Relaxed structures from a DFT study of the Σ17 (530)[001] symmetric tilt grain boundary in rock-salt TiN

They can include metastable forms and reference structures, such as a clean host or a free molecule. Learned potentials proposed many of the starting structures, and made any amorphous part.

One form of the boundary (64 N and 64 Ti atoms), relaxed in r2SCAN:
128
Lattice="4.2322 0 0 0 12.3388 0 0 0 24.2551" pbc="T T T"
N 1.058 9.78 0.085
Ti 3.174 9.83 0.095
Ti 1.058 5.105 0.451
N 3.174 5.092 0.496
N 1.058 0.368 0.806
Ti 3.174 0.377 0.785
N 3.174 7.962 1.232
Ti 1.058 7.936 1.276
N 1.058 3.249 1.53
Ti 3.174 3.245 1.511
Ti 1.058 10.906 1.835
N 3.174 10.916 1.886
N 1.058 6.195 2.412
Ti 3.174 6.198 2.546
Ti 1.058 1.454 2.715
N 3.174 1.488 2.663
N 1.058 9.068 3.026
Ti 3.174 9.082 2.985
Ti 1.058 4.328 3.181
N 3.174 4.319 3.239
Ti 3.174 11.962 3.608
N 1.058 12.06 3.742
Ti 1.058 7.422 4.292
N 3.174 7.355 4.34
N 1.058 2.598 4.486
Ti 3.174 2.659 4.538
Ti 1.058 10.304 4.604
N 3.174 10.289 4.646
Ti 1.058 4.134 5.919
N 3.174 4.12 5.877
N 1.058 8.767 6.037
Ti 3.174 8.829 5.985
N 3.174 1.186 6.183
Ti 1.058 1.253 6.231
N 1.058 5.89 6.781
Ti 3.174 5.792 6.915
Ti 1.058 10.497 7.342
N 3.174 10.488 7.284
N 1.058 2.899 7.497
Ti 3.174 2.913 7.538
Ti 1.058 7.624 7.808
N 3.174 7.657 7.859
Ti 3.174 0.028 7.977
N 1.058 0.026 8.111
N 3.174 4.746 8.637
Ti 1.058 4.737 8.688
N 1.058 9.419 8.993
Ti 3.174 9.415 9.012
Ti 1.058 1.767 9.247
N 3.174 1.793 9.291
N 1.058 6.537 9.716
Ti 3.174 6.546 9.738
N 3.174 11.261 10.027
Ti 1.058 11.275 10.072
N 1.058 3.611 10.437
Ti 3.174 3.661 10.427
N 3.174 8.339 10.815
Ti 1.058 8.351 10.755
N 1.058 0.738 11.109
Ti 3.174 0.726 11.07
N 3.174 5.431 11.541
Ti 1.058 5.443 11.58
N 1.058 10.17 11.835
Ti 3.174 10.157 11.896
Ti 1.058 2.509 12.223
N 3.174 2.559 12.213
N 1.058 7.247 12.623
Ti 3.174 7.234 12.579
Ti 1.058 11.962 12.913
N 3.174 11.971 12.934
N 1.058 4.377 13.36
Ti 3.174 4.403 13.403
Ti 1.058 9.094 13.639
N 3.174 9.09 13.658
N 1.058 1.423 14.013
Ti 3.174 1.433 13.963
N 3.174 6.144 14.539
Ti 1.058 6.141 14.673
N 1.058 10.851 14.791
Ti 3.174 10.884 14.843
Ti 1.058 3.257 15.112
N 3.174 3.271 15.153
Ti 3.174 8.011 15.308
N 1.058 8.02 15.366
Ti 1.058 0.377 15.735
N 3.174 0.279 15.87
Ti 3.174 4.917 16.419
N 1.058 4.984 16.468
N 3.174 9.741 16.614
Ti 3.174 2.035 16.732
Ti 1.058 9.679 16.665
N 1.058 2.05 16.774
N 1.058 8.219 18.004
Ti 3.174 8.205 18.046
Ti 1.058 3.51 18.113
N 3.174 3.572 18.164
N 1.058 11.153 18.31
Ti 3.174 11.086 18.359
N 3.174 6.449 18.908
Ti 1.058 6.546 19.043
N 1.058 1.85 19.412
Ti 3.174 1.841 19.47
N 3.174 9.44 19.625
Ti 1.058 9.426 19.666
Ti 3.174 4.715 19.935
N 1.058 4.682 19.987
Ti 1.058 12.31 20.105
N 3.174 12.313 20.239
N 1.058 7.592 20.765
Ti 3.174 7.602 20.815
Ti 1.058 2.924 21.139
N 3.174 2.92 21.12
N 1.058 10.546 21.418
Ti 3.174 10.572 21.375
N 3.174 5.801 21.844
Ti 1.058 5.793 21.865
N 1.058 1.077 22.154
Ti 3.174 1.064 22.199
Ti 1.058 8.678 22.555
N 3.174 8.728 22.565
N 1.058 4 22.943
Ti 3.174 3.988 22.882
Ti 1.058 11.613 23.198
N 3.174 11.601 23.237
N 1.058 6.907 23.669
Ti 3.174 6.895 23.708
Ti 1.058 2.181 24.023
N 3.174 2.169 23.963

One form of the boundary (64 N and 64 Ti atoms), relaxed in r2SCAN:
128
Lattice="4.2322 0 0 0 12.3388 0 0 0 24.5381" pbc="T T T"
Ti 0 10.624 0.325
N 2.116 10.656 0.278
Ti 2.116 5.958 0.436
N 0 5.969 0.462
Ti 0 1.252 0.913
N 2.116 1.253 0.894
N 0 8.875 1.393
Ti 0 4.208 1.564
N 2.116 4.187 1.567
Ti 2.116 8.898 1.57
Ti 2.116 11.814 2.049
N 0 11.763 2.052
Ti 0 7.003 2.18
N 2.116 7.029 2.258
Ti 2.116 2.395 2.62
N 0 2.392 2.665
N 2.116 10.002 3.295
Ti 0 10.114 3.256
N 0 5.319 3.397
Ti 2.116 5.338 3.433
Ti 0 0.539 3.795
N 2.116 0.554 3.797
Ti 0 3.467 4.367
N 2.116 3.583 4.511
Ti 2.116 11.221 5.059
N 2.116 6.321 5.169
N 0 11.133 5.176
Ti 2.116 1.808 5.338
Ti 0 6.282 5.256
N 0 1.796 5.38
N 0 7.99 6.208
Ti 2.116 7.898 6.364
Ti 0 0.338 6.729
N 2.116 0.306 6.736
Ti 2.116 4.949 6.794
N 0 4.965 6.785
N 2.116 9.766 7.217
Ti 0 9.683 7.274
N 0 2 7.976
Ti 2.116 2.013 8.026
N 2.116 6.765 7.997
Ti 0 6.83 8.063
Ti 2.116 11.467 8.421
N 0 11.499 8.463
Ti 0 3.904 8.569
N 2.116 3.865 8.759
N 0 8.604 9.117
Ti 2.116 8.613 9.167
N 2.116 0.915 9.66
Ti 0 0.959 9.698
N 0 5.634 9.837
Ti 2.116 5.64 9.757
Ti 0 10.358 10.203
N 2.116 10.382 10.253
N 0 2.76 10.693
Ti 2.116 2.766 10.754
Ti 0 7.467 10.938
N 2.116 7.475 10.908
N 0 12.17 11.434
Ti 2.116 12.164 11.384
Ti 0 4.544 11.694
N 2.116 4.576 11.698
N 0 9.29 12.048
Ti 2.116 9.288 12.054
N 2.116 1.683 12.547
Ti 0 1.715 12.594
N 0 6.37 12.731
Ti 2.116 6.381 12.705
Ti 0 11.087 13.183
N 2.116 11.086 13.163
N 0 3.464 13.662
Ti 2.116 3.441 13.839
Ti 0 8.131 13.833
N 2.116 8.152 13.837
Ti 2.116 0.524 14.318
N 0 0.576 14.321
Ti 0 5.336 14.449
N 2.116 5.31 14.527
N 0 9.947 14.934
Ti 2.116 9.944 14.889
Ti 0 2.224 15.525
N 2.116 2.337 15.564
N 0 7.02 15.666
Ti 2.116 7 15.702
Ti 0 11.8 16.064
N 2.116 11.785 16.066
Ti 0 8.872 16.637
N 2.116 8.756 16.78
Ti 2.116 1.118 17.328
N 0 1.205 17.445
N 2.116 6.018 17.438
Ti 0 6.057 17.525
N 0 10.543 17.649
Ti 2.116 10.531 17.607
N 0 4.349 18.477
Ti 2.116 4.44 18.633
Ti 0 12.001 18.998
N 2.116 12.032 19.005
N 0 7.374 19.054
Ti 2.116 7.39 19.063
N 2.116 2.573 19.486
Ti 0 2.656 19.543
N 0 10.339 20.245
Ti 0 5.509 20.332
N 2.116 5.573 20.266
Ti 2.116 10.326 20.295
N 0 0.84 20.732
Ti 2.116 0.872 20.69
Ti 0 8.435 20.838
N 2.116 8.474 21.028
N 0 3.735 21.386
Ti 2.116 3.726 21.436
N 2.116 11.424 21.929
Ti 2.116 6.699 22.026
Ti 0 11.38 21.968
N 0 6.705 22.106
Ti 0 1.981 22.472
N 2.116 1.956 22.522
N 0 9.579 22.962
Ti 2.116 9.573 23.023
Ti 0 4.872 23.207
N 2.116 4.864 23.177
N 0 0.168 23.703
Ti 2.116 0.174 23.653
Ti 0 7.794 23.963
N 2.116 7.763 23.967
N 0 3.049 24.317
Ti 2.116 3.051 24.323

One form of the boundary (68 N and 68 Ti atoms), relaxed in r2SCAN:
136
Lattice="4.2322 0 0 0 12.3388 0 0 0 25.7282" pbc="T T T"
N 0 9.34 0.082
Ti 2.116 9.323 0.121
Ti 0 4.598 0.343
N 2.116 4.588 0.332
N 0 12.228 0.757
Ti 2.116 12.222 0.777
Ti 0 7.517 1.12
N 2.116 7.495 1.092
N 0 2.753 1.4
Ti 2.116 2.788 1.394
Ti 0 10.438 1.872
N 2.116 10.445 1.913
N 0 5.701 2.144
Ti 2.116 5.715 2.163
N 2.116 0.935 2.548
Ti 0 0.949 2.585
Ti 2.116 8.612 2.921
N 0 8.607 2.954
Ti 0 3.887 3.133
N 2.116 3.876 3.205
Ti 2.116 11.424 3.826
N 0 11.493 3.804
Ti 0 6.715 4.002
N 2.116 6.797 3.999
N 0 2.009 4.305
Ti 2.116 2.016 4.269
Ti 0 9.576 4.712
N 2.116 9.673 4.844
Ti 2.116 4.949 4.989
N 0 5.038 5.078
N 2.116 0.262 5.67
Ti 2.116 7.871 5.718
Ti 0 0.22 5.803
Ti 0 3.223 5.813
N 0 7.872 5.753
N 2.116 3.232 5.886
N 0 1.739 7.218
Ti 2.116 1.772 7.193
N 2.116 6.387 7.259
Ti 0 6.545 7.277
N 0 11.157 7.477
Ti 2.116 11.247 7.557
N 2.116 3.397 8.446
Ti 0 3.393 8.505
N 0 8.104 8.534
Ti 2.116 8.127 8.617
Ti 0 0.532 8.867
N 2.116 0.498 8.874
Ti 2.116 5.274 9.064
N 0 5.256 9.213
Ti 0 9.984 9.254
N 2.116 9.972 9.419
N 0 2.269 10.103
Ti 2.116 2.269 10.113
Ti 0 6.993 10.311
N 2.116 7.018 10.291
N 0 11.71 10.635
Ti 2.116 11.658 10.61
N 2.116 4.109 11.131
Ti 0 4.12 11.174
N 0 8.861 11.354
Ti 2.116 8.863 11.375
Ti 0 1.221 11.839
N 2.116 1.17 11.853
Ti 2.116 5.953 12.094
N 0 5.937 12.167
Ti 0 10.644 12.465
N 2.116 10.66 12.476
N 0 2.999 12.946
Ti 2.116 3.016 12.985
Ti 0 7.741 13.207
N 2.116 7.751 13.196
N 0 0.111 13.621
Ti 2.116 0.117 13.641
Ti 0 4.822 13.984
N 2.116 4.844 13.956
N 0 9.586 14.264
Ti 2.116 9.551 14.258
Ti 0 1.9 14.736
N 2.116 1.894 14.777
N 0 6.638 15.008
Ti 2.116 6.624 15.027
Ti 0 11.39 15.449
N 2.116 11.404 15.412
N 0 3.732 15.818
Ti 2.116 3.727 15.785
Ti 0 8.452 15.997
N 2.116 8.463 16.069
N 0 0.846 16.668
Ti 2.116 0.915 16.69
N 2.116 5.542 16.863
Ti 0 5.624 16.866
Ti 2.116 10.322 17.133
N 0 10.33 17.169
Ti 0 2.763 17.576
N 2.116 2.666 17.708
N 0 7.301 17.942
Ti 2.116 7.39 17.853
N 2.116 12.077 18.535
N 0 4.467 18.617
Ti 2.116 4.468 18.582
Ti 0 9.116 18.677
N 2.116 9.107 18.75
Ti 0 12.119 18.667
Ti 0 5.794 20.141
N 2.116 5.952 20.123
N 0 10.599 20.082
Ti 2.116 10.567 20.057
N 0 1.181 20.342
Ti 2.116 1.091 20.421
N 2.116 8.941 21.31
N 0 4.235 21.398
Ti 0 8.946 21.37
Ti 2.116 4.212 21.481
Ti 0 11.806 21.731
N 2.116 11.841 21.738
Ti 2.116 7.065 21.928
Ti 0 2.355 22.118
N 0 7.083 22.077
N 2.116 2.366 22.284
N 0 10.07 22.967
Ti 2.116 10.07 22.977
Ti 0 5.346 23.175
N 2.116 5.321 23.156
N 0 0.628 23.499
Ti 2.116 0.681 23.474
Ti 0 8.219 24.038
N 2.116 8.23 23.995
N 0 3.478 24.218
Ti 2.116 3.476 24.24
Ti 0 11.118 24.704
N 2.116 11.169 24.718
N 0 6.402 25.031
Ti 2.116 6.386 24.958
Ti 0 1.695 25.329
N 2.116 1.679 25.34

The cleaved cell (64 N and 64 Ti atoms), relaxed in r2SCAN:
128
Lattice="4.2322 0 0 0 12.3388 0 0 0 37.2551" pbc="T T F"
N 1.058 2.368 5.9
Ti 3.174 2.402 6.085
N 3.174 4.121 6.951
Ti 1.058 4.077 7.111
N 3.174 1.195 7.585
Ti 1.058 1.308 7.667
N 1.058 5.896 8.019
Ti 3.174 5.773 8.2
N 3.174 10.555 8.378
Ti 1.058 10.595 8.531
N 1.058 2.957 8.777
Ti 3.174 2.96 8.831
N 3.174 7.577 9.148
Ti 1.058 7.488 9.228
Ti 3.174 0.059 9.283
N 1.058 0.006 9.402
Ti 1.058 4.711 9.918
N 3.174 4.764 9.906
Ti 3.174 9.403 10.044
N 1.058 9.451 10.121
Ti 1.058 1.791 10.552
N 3.174 1.82 10.58
N 1.058 6.538 10.979
Ti 3.174 6.549 11.048
N 3.174 11.258 11.237
Ti 1.058 11.265 11.277
N 1.058 3.62 11.704
Ti 3.174 3.654 11.685
Ti 1.058 8.408 11.951
N 3.174 8.368 12.013
N 1.058 0.739 12.356
Ti 3.174 0.73 12.352
N 3.174 5.432 12.81
Ti 1.058 5.484 12.819
Ti 3.174 10.149 13.096
N 1.058 10.191 13.059
Ti 1.058 2.528 13.503
N 3.174 2.569 13.474
Ti 3.174 7.245 13.841
N 1.058 7.277 13.844
Ti 1.058 11.977 14.141
N 3.174 11.974 14.172
N 1.058 4.401 14.615
Ti 3.174 4.414 14.652
Ti 1.058 9.092 14.851
N 3.174 9.109 14.878
Ti 3.174 1.443 15.22
N 1.058 1.424 15.265
N 3.174 6.155 15.791
Ti 1.058 6.139 15.946
N 1.058 10.857 16.022
Ti 3.174 10.9 16.062
Ti 1.058 3.254 16.374
N 3.174 3.281 16.409
Ti 3.174 8.03 16.535
N 1.058 8.036 16.589
Ti 1.058 0.383 16.987
N 3.174 0.278 17.121
Ti 3.174 4.936 17.664
N 1.058 4.997 17.726
N 3.174 9.751 17.845
Ti 1.058 9.69 17.9
Ti 3.174 2.035 17.982
N 1.058 2.053 18.032
N 1.058 8.222 19.223
Ti 3.174 8.204 19.273
Ti 1.058 3.521 19.355
N 3.174 3.582 19.411
N 1.058 11.166 19.529
Ti 3.174 11.105 19.592
N 3.174 6.448 20.134
Ti 1.058 6.552 20.268
N 1.058 1.867 20.666
Ti 3.174 1.86 20.72
N 3.174 9.451 20.846
Ti 1.058 9.423 20.882
N 1.058 4.687 21.233
Ti 3.174 4.73 21.193
Ti 1.058 12.308 21.309
N 3.174 12.325 21.464
N 1.058 7.594 21.99
Ti 3.174 7.613 22.035
Ti 1.058 2.922 22.404
N 3.174 2.939 22.377
N 1.058 10.571 22.64
Ti 3.174 10.583 22.603
Ti 1.058 5.807 23.114
N 3.174 5.805 23.083
N 1.058 1.107 23.412
Ti 3.174 1.075 23.414
Ti 1.058 8.697 23.752
N 3.174 8.739 23.781
N 1.058 4.022 24.196
Ti 3.174 3.98 24.159
N 3.174 11.602 24.445
Ti 1.058 11.653 24.436
N 1.058 6.909 24.899
Ti 3.174 6.9 24.903
N 3.174 2.199 25.242
Ti 1.058 2.239 25.304
N 1.058 9.789 25.551
Ti 3.174 9.824 25.57
Ti 1.058 5.096 25.978
N 3.174 5.089 26.018
Ti 3.174 0.38 26.207
N 1.058 0.368 26.276
Ti 1.058 7.96 26.704
N 3.174 7.989 26.675
N 1.058 3.281 27.134
Ti 3.174 3.233 27.211
Ti 1.058 10.88 27.337
N 3.174 10.934 27.349
N 1.058 6.175 27.853
Ti 1.058 1.318 28.027
Ti 3.174 6.228 27.972
N 3.174 1.407 28.107
Ti 3.174 9.13 28.424
N 1.058 9.127 28.478
Ti 1.058 4.426 28.724
N 3.174 4.386 28.877
Ti 3.174 11.943 29.055
N 1.058 12.066 29.236
Ti 1.058 7.477 29.588
N 3.174 7.364 29.67
Ti 1.058 10.247 30.144
N 3.174 10.29 30.304
Ti 3.174 8.572 31.17
N 1.058 8.537 31.355
